Relaxed structures: Fm-3m Au(110) on Cmc21 BaZnF4(010)

2 cells of Au(110) on 1 of BaZnF4(010), with [001] along [100]; the film is strained by +2.5% and −0.9% in the plane and −1.2% along its normal. The learned potential PET-MAD placed the film on the substrate, for up to three pairs of terminations. DFT then relaxed up to 6 Å on each side of the interface, with the rest of the substrate held and the rest of the film rigid, and the same atoms of each slab alone.

The interface (Au16Ba6F24Zn6), relaxed in r2SCAN+rVV10:
52
Lattice="4.2128 0 0 0 5.7647 0 0 0 46.08" pbc="T T F"
F 2.104 4.337 6.939
F 2.106 1.526 7.367
Ba 4.21 2.943 7.879
Zn 2.106 5.641 8.377
F 0.001 5.594 8.632
F 2.108 3.821 9.463
F 2.107 0.862 10.126
F 0.001 2.649 10.866
Zn 2.106 2.677 11.061
Ba 0 5.754 11.842
F 2.106 4.236 12.231
F 2.106 1.475 12.635
F 0 4.358 14.063
F 0 1.354 14.467
Ba 2.106 2.872 14.856
Zn 0 5.557 15.649
F 2.106 5.519 15.822
F 0 3.696 16.531
F 0 0.813 17.33
F 2.106 2.636 18.039
Zn 0 2.674 18.212
Ba 2.106 5.754 19.005
F 0 4.236 19.394
F 0 1.475 19.798
F 2.106 4.358 21.226
F 2.106 1.354 21.63
Ba 4.212 2.866 22.03
Zn 2.107 5.557 22.804
F 0.001 5.519 22.996
F 2.107 3.718 23.714
F 2.108 0.882 24.439
F 0.003 2.667 25.244
Zn 2.108 2.712 25.421
Ba 0 0.008 26.116
F 2.107 4.341 26.481
F 2.109 1.445 26.911
Au 2.054 4.443 29.329
Au 2.053 1.573 29.372
Au 4.161 0.112 30.514
Au 4.161 3.014 30.542
Au 2.055 1.561 32.12
Au 2.056 4.445 32.12
Au 4.162 0.118 33.481
Au 4.162 3.002 33.489
Au 2.055 1.558 34.952
Au 2.055 4.441 34.952
Au 4.159 0.117 36.335
Au 4.159 3 36.335
Au 2.055 1.555 37.928
Au 2.055 4.438 37.928
Au 4.164 0.113 39.145
Au 4.164 2.995 39.145

The strained slab of Fm-3m Au(110) alone (Au16), relaxed in r2SCAN+rVV10:
16
Lattice="4.2128 0 0 0 5.7647 0 0 0 23.04" pbc="T T F"
Au 2.065 1.553 6.589
Au 2.066 4.435 6.59
Au 4.17 0.11 7.802
Au 4.17 2.992 7.805
Au 2.057 1.543 9.397
Au 2.058 4.426 9.396
Au 4.164 0.106 10.771
Au 4.163 2.987 10.771
Au 2.057 1.547 12.259
Au 2.057 4.43 12.259
Au 4.161 0.106 13.641
Au 4.161 2.989 13.641
Au 2.057 1.545 15.234
Au 2.057 4.427 15.234
Au 4.165 0.102 16.451
Au 4.165 2.985 16.451
